Relaxed crystal structures

NaBaPdH3 (P63/mmc), relaxed in r2SCANh:
{"group": "P6_3/mmc", "cell": {"a": 6.061, "c": 6.032}, "sites": [["Na", "2a", 0, 0, 0], ["Pd", "2c", "1/3", "2/3", 0.25], ["Ba", "2d", "1/3", "2/3", 0.75], ["H", "6h", 0.1688, 0.3376, 0.25]]}

K2NaAlH6 (Fm-3m), relaxed in r2SCANh:
{"group": "Fm-3m", "cell": {"a": 8.033}, "sites": [["Al", "4a", 0, 0, 0], ["Na", "4b", 0.5, 0.5, 0.5], ["K", "8c", 0.25, 0.25, 0.25], ["H", "24e", 0.2193, 0, 0]]}

K2NaGaH6 (Fm-3m), relaxed in r2SCANh:
{"group": "Fm-3m", "cell": {"a": 8.047}, "sites": [["Ga", "4a", 0, 0, 0], ["Na", "4b", 0.5, 0.5, 0.5], ["K", "8c", 0.25, 0.25, 0.25], ["H", "24e", 0.2203, 0, 0]]}

Na2PdH2 (I4/mmm), relaxed in r2SCANh:
{"group": "I4/mmm", "cell": {"a": 3.536, "c": 11.248}, "sites": [["Pd", "2a", 0, 0, 0], ["Na", "4e", 0, 0, 0.3598], ["H", "4e", 0, 0, 0.1496]]}

Na2MgPdH4 (P4/mmm), relaxed in r2SCANh:
{"group": "P4/mmm", "cell": {"a": 3.705, "c": 7.295}, "sites": [["Pd", "1a", 0, 0, 0], ["Mg", "1b", 0, 0, 0.5], ["Na", "2h", 0.5, 0.5, 0.2274], ["H", "2g", 0, 0, 0.2275], ["H", "2e", 0, 0.5, 0.5]]}

Na2PdH4 (P4/mmm), relaxed in r2SCANh:
{"group": "P4/mmm", "cell": {"a": 5.223, "c": 3.285}, "sites": [["Pd", "1a", 0, 0, 0], ["Na", "2e", 0, 0.5, 0.5], ["H", "4j", 0.222, 0.222, 0]]}

Na2PtH4 (I4/mmm), relaxed in r2SCANh:
{"group": "I4/mmm", "cell": {"a": 5.208, "c": 6.615}, "sites": [["Pt", "2a", 0, 0, 0], ["Na", "4d", 0, 0.5, 0.25], ["H", "8h", 0.2226, 0.2226, 0]]}

Na2PtH4 (P4/mmm), relaxed in r2SCANh:
{"group": "P4/mmm", "cell": {"a": 5.148, "c": 3.34}, "sites": [["Pt", "1a", 0, 0, 0], ["Na", "2e", 0, 0.5, 0.5], ["H", "4j", 0.2258, 0.2258, 0]]}

KNaPtH4 (Pmmm), relaxed in r2SCANh:
{"group": "Pmmm", "cell": {"a": 5.821, "b": 5.079, "c": 3.588}, "sites": [["Pt", "1a", 0, 0, 0], ["K", "1d", 0.5, 0, 0.5], ["Na", "1g", 0, 0.5, 0.5], ["H", "4y", 0.1989, 0.2302, 0]]}

Na2PdH3 (Pmmm), relaxed in r2SCANh:
{"group": "Pmmm", "cell": {"a": 7.501, "b": 7.07, "c": 3.274}, "sites": [["Pd", "1a", 0, 0, 0], ["Pd", "1f", 0.5, 0.5, 0], ["Na", "4z", 0.2401, 0.2637, 0.5], ["H", "2i", 0.2201, 0, 0], ["H", "2m", 0, 0.2317, 0], ["H", "2k", 0.2785, 0.5, 0]]}

Na2PdH3 (Cmmm), relaxed in r2SCANh:
{"group": "Cmmm", "cell": {"a": 7.593, "b": 7.039, "c": 6.584}, "sites": [["Pd", "2a", 0, 0, 0], ["Pd", "2c", 0.5, 0, 0.5], ["Na", "8m", 0.25, 0.25, 0.2479], ["H", "4g", 0.2148, 0, 0], ["H", "4i", 0, 0.2324, 0], ["H", "4h", 0.2802, 0, 0.5]]}

Na2PdH3 (Immm), relaxed in r2SCANh:
{"group": "Immm", "cell": {"a": 7.47, "b": 7.059, "c": 6.575}, "sites": [["Pd", "2a", 0, 0, 0], ["Pd", "2c", 0.5, 0.5, 0], ["Na", "8k", 0.25, 0.25, 0.25], ["H", "4e", 0.2211, 0, 0], ["H", "4g", 0, 0.2317, 0], ["H", "4f", 0.2776, 0.5, 0]]}

Na2PdH3 (Immm), relaxed in r2SCANh:
{"group": "Immm", "cell": {"a": 3.58, "b": 3.644, "c": 11.247}, "sites": [["Na", "4i", 0, 0, 0.3594], ["Pd", "2a", 0, 0, 0], ["H", "2d", 0.5, 0, 0.5], ["H", "4i", 0, 0, 0.1504]]}
